Relaxed structures from a DFT study of Mn on Ru's site at the coherent twin boundary on (10-11) in Ru (P63/mmc)

They can include metastable forms and reference structures, such as a clean host or a free molecule. Learned potentials proposed many of the starting structures, and made any amorphous part.

A guest at one site (MnRu251, net moment 1.9 μB), relaxed in r2SCAN:
252
Lattice="0 -9.7272 0 9.465 4.8636 0 0 0 37.0777" pbc="T T T"
Ru 0 -4.65 0.806
Ru 2.704 -4.651 0.805
Ru 5.408 -4.65 0.806
Ru 8.112 -4.65 0.806
Ru 1.352 0.213 0.804
Ru 4.056 0.213 0.804
Ru 6.761 0.213 0.806
Ru -0.001 -7.269 1.147
Ru 2.704 -7.266 1.148
Ru 1.352 -2.408 1.145
Ru 4.056 -2.408 1.145
Ru 6.759 -2.405 1.147
Ru 5.409 2.458 1.147
Ru 8.114 2.458 1.147
Ru 1.352 -5.777 2.853
Ru 4.056 -5.777 2.853
Ru 6.761 -5.773 2.853
Ru 0.001 -0.908 2.856
Ru 2.704 -0.909 2.853
Ru 5.408 -0.908 2.856
Ru 8.112 -0.91 2.853
Ru 1.35 -8.4 3.198
Ru 0.004 -3.535 3.202
Ru 2.704 -3.527 3.204
Ru 5.405 -3.535 3.202
Ru 8.114 -3.53 3.2
Ru 4.059 1.328 3.198
Ru 6.759 1.333 3.2
Ru 0.003 -6.909 4.926
Ru 2.704 -6.92 4.923
Ru 5.406 -6.909 4.926
Ru 1.353 -2.046 4.922
Ru 4.056 -2.046 4.922
Ru 6.762 -2.047 4.92
Ru 8.112 2.817 4.92
Ru 1.35 -4.665 5.245
Ru 4.058 -4.665 5.245
Ru 6.76 -4.662 5.24
Ru 9.463 -4.665 5.24
Ru 2.704 0.207 5.245
Ru 5.41 0.198 5.24
Ru 8.114 0.201 5.24
Ru 1.354 -8.044 6.934
Ru 0 -3.174 6.94
Ru 5.408 -3.174 6.94
Ru 8.112 -3.171 6.941
Ru 4.055 1.683 6.934
Ru 6.762 1.693 6.941
Ru 2.704 -3.154 6.955
Mn 2.704 -5.715 7.31
Ru 5.412 -5.744 7.329
Ru 1.348 -0.884 7.332
Ru 4.061 -0.884 7.332
Ru 6.767 -0.884 7.33
Ru 9.461 -0.881 7.329
Ru 8.107 3.98 7.33
Ru 0.002 -9.18 9.215
Ru 1.371 -6.934 9.202
Ru 4.037 -6.934 9.202
Ru 1.353 -4.3 9.245
Ru 4.056 -4.3 9.245
Ru 6.758 -4.32 9.219
Ru 2.704 -2.075 9.221
Ru 5.415 -2.071 9.216
Ru 8.114 -2.08 9.216
Ru 5.406 0.547 9.215
Ru 8.115 0.544 9.219
Ru 2.704 0.55 9.223
Ru 6.76 2.784 9.216
Ru 9.458 2.792 9.216
Ru 0.002 -5.754 11.101
Ru 5.407 -5.754 11.101
Ru 2.704 -5.737 11.095
Ru 1.349 -0.885 11.104
Ru 4.06 -0.885 11.104
Ru 6.759 -0.885 11.105
Ru 8.114 3.979 11.105
Ru 1.353 -8.033 11.486
Ru 0.002 -3.174 11.487
Ru 2.704 -3.166 11.494
Ru 5.407 -3.174 11.487
Ru 8.114 -3.168 11.493
Ru 4.056 1.695 11.486
Ru 6.76 1.695 11.493
Ru 0 -9.524 13.192
Ru 1.352 -4.661 13.194
Ru 4.057 -4.661 13.194
Ru 6.759 -4.659 13.191
Ru 2.704 0.211 13.186
Ru 5.409 0.204 13.192
Ru 8.114 0.204 13.191
Ru 0 -6.907 13.511
Ru 2.704 -6.904 13.51
Ru 5.408 -6.907 13.511
Ru 1.352 -2.041 13.515
Ru 4.057 -2.041 13.515
Ru 6.76 -2.042 13.513
Ru 8.113 2.821 13.513
Ru 1.352 -8.391 15.232
Ru 0.001 -3.529 15.234
Ru 2.704 -3.528 15.233
Ru 5.408 -3.529 15.234
Ru 8.112 -3.529 15.233
Ru 4.057 1.336 15.232
Ru 6.761 1.335 15.233
Ru 1.353 -5.771 15.581
Ru 4.056 -5.771 15.581
Ru 6.76 -5.771 15.58
Ru 0 -0.907 15.579
Ru 2.704 -0.906 15.577
Ru 5.408 -0.907 15.579
Ru 8.113 -0.907 15.58
Ru 0 -7.266 17.287
Ru 2.704 -7.265 17.287
Ru 1.352 -2.402 17.287
Ru 4.056 -2.402 17.287
Ru 6.761 -2.402 17.287
Ru 5.408 2.461 17.287
Ru 8.113 2.462 17.287
Ru 0 -4.647 17.628
Ru 2.704 -4.647 17.628
Ru 5.409 -4.647 17.628
Ru 8.113 -4.646 17.628
Ru 1.353 0.217 17.628
Ru 4.056 0.217 17.628
Ru 6.761 0.217 17.628
Ru 1.352 -6.137 19.342
Ru 4.057 -6.137 19.342
Ru 6.761 -6.137 19.342
Ru 0 -1.273 19.342
Ru 2.704 -1.273 19.342
Ru 5.408 -1.273 19.342
Ru 8.113 -1.273 19.342
Ru 0 -8.382 19.683
Ru 1.353 -3.518 19.683
Ru 4.056 -3.518 19.683
Ru 6.761 -3.518 19.683
Ru 2.704 1.346 19.683
Ru 5.409 1.346 19.683
Ru 8.113 1.346 19.683
Ru 0 -5.013 21.39
Ru 2.704 -5.013 21.391
Ru 5.408 -5.013 21.39
Ru 8.113 -5.013 21.39
Ru 1.352 -0.149 21.39
Ru 4.056 -0.149 21.39
Ru 6.761 -0.149 21.39
Ru 1.352 -7.255 21.737
Ru 4.056 -7.255 21.737
Ru 0 -2.391 21.737
Ru 2.704 -2.392 21.736
Ru 5.409 -2.391 21.737
Ru 8.113 -2.391 21.737
Ru 6.76 2.472 21.737
Ru 0 -8.741 23.458
Ru 1.352 -3.877 23.458
Ru 4.056 -3.877 23.458
Ru 6.761 -3.877 23.458
Ru 2.704 0.986 23.458
Ru 5.408 0.986 23.458
Ru 8.113 0.986 23.458
Ru 0 -6.124 23.779
Ru 2.704 -6.124 23.779
Ru 5.409 -6.124 23.779
Ru 1.352 -1.26 23.779
Ru 4.056 -1.26 23.779
Ru 6.761 -1.26 23.779
Ru 8.113 3.603 23.779
Ru 1.352 -7.614 25.478
Ru 4.056 -7.614 25.478
Ru 0 -2.751 25.478
Ru 2.704 -2.751 25.478
Ru 5.408 -2.751 25.478
Ru 8.113 -2.751 25.478
Ru 6.761 2.113 25.478
Ru 1.352 -5.036 25.869
Ru 4.056 -5.036 25.869
Ru 6.761 -5.036 25.869
Ru 0 -0.173 25.869
Ru 2.704 -0.173 25.869
Ru 5.409 -0.173 25.869
Ru 8.113 -0.172 25.869
Ru 1.352 -8.706 27.755
Ru 0 -6.466 27.755
Ru 2.704 -6.466 27.756
Ru 5.408 -6.466 27.755
Ru 0 -3.842 27.756
Ru 2.704 -3.842 27.756
Ru 5.408 -3.842 27.756
Ru 8.113 -3.842 27.756
Ru 1.352 -1.602 27.755
Ru 4.056 -1.602 27.755
Ru 6.761 -1.602 27.755
Ru 4.057 1.021 27.755
Ru 6.761 1.021 27.756
Ru 8.113 3.261 27.755
Ru 1.352 -5.037 29.642
Ru 4.056 -5.037 29.642
Ru 6.761 -5.037 29.642
Ru 0 -0.173 29.643
Ru 2.704 -0.173 29.642
Ru 5.409 -0.173 29.643
Ru 8.113 -0.173 29.642
Ru 1.352 -7.615 30.033
Ru 4.056 -7.615 30.033
Ru 0 -2.752 30.033
Ru 2.704 -2.752 30.033
Ru 5.409 -2.752 30.033
Ru 8.113 -2.752 30.033
Ru 6.761 2.112 30.033
Ru 0 -6.126 31.733
Ru 2.704 -6.126 31.733
Ru 5.409 -6.126 31.733
Ru 1.352 -1.262 31.732
Ru 4.057 -1.262 31.732
Ru 6.761 -1.262 31.732
Ru 8.113 3.602 31.732
Ru 0 -8.743 32.053
Ru 1.352 -3.879 32.053
Ru 4.056 -3.879 32.053
Ru 6.761 -3.879 32.053
Ru 2.704 0.984 32.053
Ru 5.409 0.985 32.053
Ru 8.113 0.984 32.053
Ru 1.352 -7.258 33.774
Ru 4.056 -7.258 33.774
Ru 0 -2.394 33.775
Ru 2.704 -2.394 33.774
Ru 5.408 -2.394 33.775
Ru 8.113 -2.394 33.774
Ru 6.761 2.47 33.774
Ru 0 -5.015 34.121
Ru 2.704 -5.015 34.121
Ru 5.409 -5.015 34.121
Ru 8.113 -5.015 34.12
Ru 1.352 -0.152 34.121
Ru 4.056 -0.152 34.121
Ru 6.761 -0.152 34.12
Ru 0 -8.384 35.829
Ru 1.352 -3.522 35.828
Ru 4.057 -3.522 35.828
Ru 6.761 -3.521 35.828
Ru 2.704 1.343 35.828
Ru 5.408 1.343 35.829
Ru 8.113 1.343 35.828
Ru 1.352 -6.14 36.169
Ru 4.056 -6.14 36.169
Ru 6.761 -6.14 36.169
Ru 0 -1.277 36.17
Ru 2.704 -1.277 36.169
Ru 5.408 -1.277 36.17
Ru 8.113 -1.276 36.169

A guest at one site (MnRu251, net moment 2 μB), relaxed in r2SCAN:
252
Lattice="0 -9.7272 0 9.465 4.8636 0 0 0 37.0777" pbc="T T T"
Ru 2.707 -4.647 0.803
Ru 5.415 -4.646 0.804
Ru 8.112 -4.649 0.807
Mn 1.352 0.215 0.805
Ru 4.057 0.215 0.807
Ru 6.754 0.218 0.804
Ru 9.462 0.216 0.803
Ru 1.352 -2.414 1.134
Ru 4.055 -2.398 1.146
Ru 6.761 -2.402 1.145
Ru 5.408 2.462 1.145
Ru 8.114 2.465 1.146
Ru 0.004 -7.26 1.152
Ru 2.7 -7.26 1.152
Ru 1.352 -5.778 2.847
Ru 4.057 -5.769 2.854
Ru 6.761 -5.771 2.853
Ru 2.707 -0.906 2.853
Ru 5.408 -0.907 2.853
Ru 8.112 -0.906 2.854
Ru 9.462 3.957 2.853
Ru 1.352 -8.382 3.199
Ru 0 -3.53 3.198
Ru 2.704 -3.53 3.198
Ru 5.409 -3.528 3.199
Ru 8.116 -3.531 3.195
Ru 4.054 1.332 3.195
Ru 6.76 1.335 3.199
Ru 2.707 -6.904 4.922
Ru 5.407 -6.908 4.919
Ru 1.352 -2.048 4.916
Ru 4.051 -2.039 4.915
Ru 6.762 -2.045 4.919
Ru 9.462 -2.04 4.922
Ru 8.118 2.825 4.915
Ru 0.001 -9.521 5.241
Ru 1.352 -4.661 5.24
Ru 4.056 -4.662 5.237
Ru 6.76 -4.66 5.24
Ru 2.703 0.206 5.241
Ru 5.409 0.203 5.24
Ru 8.113 0.201 5.237
Ru 1.352 -8.036 6.938
Ru 0 -3.168 6.94
Ru 2.704 -3.168 6.94
Ru 5.407 -3.17 6.938
Ru 8.112 -3.17 6.939
Ru 4.057 1.694 6.939
Ru 6.762 1.694 6.938
Ru 0 -5.747 7.331
Ru 2.704 -5.747 7.331
Ru 5.409 -5.747 7.329
Ru 1.352 -0.883 7.332
Ru 4.056 -0.885 7.328
Ru 6.76 -0.884 7.329
Ru 8.113 3.978 7.328
Ru 0 -9.182 9.217
Ru 1.352 -6.941 9.216
Ru 4.056 -6.942 9.216
Ru 1.352 -4.318 9.217
Ru 4.056 -4.318 9.214
Ru 6.761 -4.319 9.217
Ru 0 -2.078 9.217
Ru 2.705 -2.078 9.217
Ru 5.409 -2.078 9.216
Ru 8.113 -2.079 9.216
Ru 2.704 0.546 9.217
Ru 5.409 0.545 9.217
Ru 8.113 0.546 9.214
Ru 6.76 2.785 9.216
Ru 0 -5.749 11.104
Ru 2.704 -5.749 11.104
Ru 5.409 -5.749 11.103
Ru 1.352 -0.885 11.103
Ru 4.057 -0.884 11.102
Ru 6.76 -0.885 11.103
Ru 8.112 3.979 11.102
Ru 1.352 -8.034 11.493
Ru 0 -3.17 11.493
Ru 2.704 -3.17 11.493
Ru 5.408 -3.171 11.493
Ru 8.113 -3.17 11.494
Ru 4.057 1.694 11.494
Ru 6.761 1.693 11.493
Ru 0 -9.524 13.193
Ru 1.352 -4.66 13.193
Ru 4.056 -4.66 13.192
Ru 6.76 -4.66 13.193
Ru 2.704 0.203 13.193
Ru 5.409 0.203 13.193
Ru 8.113 0.204 13.192
Ru 0 -6.907 13.513
Ru 2.704 -6.907 13.513
Ru 5.409 -6.907 13.513
Ru 1.352 -2.043 13.513
Ru 4.056 -2.043 13.513
Ru 6.761 -2.043 13.513
Ru 8.113 2.82 13.513
Ru 1.352 -8.393 15.234
Ru 0 -3.529 15.234
Ru 2.704 -3.529 15.234
Ru 5.409 -3.529 15.234
Ru 8.113 -3.529 15.234
Ru 4.056 1.335 15.234
Ru 6.761 1.334 15.234
Ru 1.352 -5.771 15.581
Ru 4.056 -5.771 15.581
Ru 6.761 -5.771 15.581
Ru 0 -0.908 15.581
Ru 2.704 -0.908 15.581
Ru 5.409 -0.908 15.581
Ru 8.113 -0.908 15.581
Ru 0 -7.266 17.288
Ru 2.704 -7.266 17.288
Ru 1.352 -2.403 17.288
Ru 4.056 -2.402 17.288
Ru 6.761 -2.403 17.288
Ru 5.409 2.461 17.288
Ru 8.113 2.461 17.288
Ru 0 -4.647 17.629
Ru 2.704 -4.647 17.629
Ru 5.408 -4.647 17.629
Ru 8.113 -4.647 17.629
Ru 1.352 0.216 17.629
Ru 4.056 0.216 17.629
Ru 6.761 0.216 17.629
Ru 1.352 -6.137 19.343
Ru 4.056 -6.137 19.343
Ru 6.761 -6.137 19.343
Ru 0 -1.274 19.343
Ru 2.704 -1.274 19.343
Ru 5.409 -1.274 19.343
Ru 8.113 -1.274 19.343
Ru 0 -8.382 19.684
Ru 1.352 -3.518 19.684
Ru 4.056 -3.518 19.684
Ru 6.761 -3.518 19.684
Ru 2.704 1.345 19.684
Ru 5.409 1.345 19.684
Ru 8.113 1.345 19.684
Ru 0 -5.013 21.391
Ru 2.704 -5.013 21.391
Ru 5.409 -5.013 21.391
Ru 8.113 -5.013 21.391
Ru 1.352 -0.15 21.391
Ru 4.056 -0.15 21.391
Ru 6.761 -0.15 21.391
Ru 1.352 -7.255 21.738
Ru 4.056 -7.256 21.738
Ru 0 -2.392 21.738
Ru 2.704 -2.392 21.738
Ru 5.409 -2.392 21.738
Ru 8.113 -2.392 21.738
Ru 6.761 2.472 21.738
Ru 0 -8.741 23.459
Ru 1.352 -3.878 23.459
Ru 4.056 -3.878 23.459
Ru 6.761 -3.878 23.459
Ru 2.704 0.986 23.459
Ru 5.409 0.986 23.459
Ru 8.113 0.986 23.459
Ru 0 -6.124 23.779
Ru 2.704 -6.124 23.779
Ru 5.408 -6.124 23.779
Ru 1.352 -1.261 23.779
Ru 4.057 -1.261 23.779
Ru 6.761 -1.261 23.779
Ru 8.113 3.603 23.779
Ru 1.352 -7.614 25.479
Ru 4.056 -7.615 25.479
Ru 0 -2.751 25.479
Ru 2.704 -2.751 25.479
Ru 5.409 -2.751 25.479
Ru 8.113 -2.751 25.479
Ru 6.761 2.113 25.479
Ru 1.352 -5.036 25.869
Ru 4.056 -5.037 25.87
Ru 6.76 -5.036 25.869
Ru 0 -0.173 25.869
Ru 2.704 -0.173 25.869
Ru 5.409 -0.173 25.869
Ru 8.113 -0.173 25.87
Ru 1.352 -8.706 27.756
Ru 0 -6.466 27.757
Ru 2.705 -6.466 27.757
Ru 5.408 -6.466 27.756
Ru 0 -3.842 27.756
Ru 2.704 -3.842 27.756
Ru 5.409 -3.842 27.756
Ru 8.113 -3.843 27.756
Ru 1.352 -1.602 27.756
Ru 4.056 -1.603 27.755
Ru 6.761 -1.602 27.756
Ru 4.057 1.02 27.756
Ru 6.761 1.021 27.756
Ru 8.113 3.261 27.755
Ru 1.352 -5.037 29.644
Ru 4.056 -5.038 29.643
Ru 6.76 -5.037 29.642
Ru 0 -0.173 29.642
Ru 2.704 -0.173 29.642
Ru 5.409 -0.173 29.642
Ru 8.113 -0.174 29.643
Ru 1.352 -7.614 30.033
Ru 4.056 -7.616 30.033
Ru 0 -2.751 30.034
Ru 2.704 -2.751 30.034
Ru 5.409 -2.752 30.034
Ru 8.113 -2.752 30.033
Ru 6.76 2.111 30.034
Ru 0 -6.127 31.731
Ru 2.705 -6.127 31.731
Ru 5.408 -6.126 31.732
Ru 1.352 -1.258 31.735
Ru 4.057 -1.263 31.733
Ru 6.761 -1.263 31.732
Ru 8.112 3.601 31.733
Ru 0 -8.745 32.052
Ru 1.352 -3.875 32.055
Ru 4.056 -3.88 32.052
Ru 6.761 -3.88 32.054
Ru 2.704 0.982 32.052
Ru 5.408 0.984 32.054
Ru 8.113 0.984 32.052
Ru 1.352 -7.251 33.777
Ru 4.052 -7.262 33.78
Ru 0 -2.395 33.77
Ru 2.705 -2.395 33.77
Ru 5.408 -2.393 33.774
Ru 8.117 -2.398 33.78
Ru 6.762 2.471 33.774
Ru 0 -5.015 34.12
Ru 2.704 -5.015 34.12
Ru 5.408 -5.016 34.12
Ru 8.113 -5.015 34.12
Ru 1.352 -0.151 34.124
Ru 4.057 -0.151 34.12
Ru 6.761 -0.153 34.12
Ru 0.001 -8.383 35.823
Ru 1.352 -3.514 35.832
Ru 4.057 -3.522 35.827
Ru 6.763 -3.519 35.828
Ru 2.703 1.344 35.823
Ru 5.406 1.344 35.828
Ru 8.112 1.342 35.827
Ru 1.352 -6.143 36.17
Ru 4.057 -6.133 36.171
Ru 6.76 -6.139 36.168
Ru 0.005 -1.285 36.166
Ru 2.7 -1.285 36.166
Ru 5.409 -1.275 36.168
Ru 8.112 -1.27 36.171
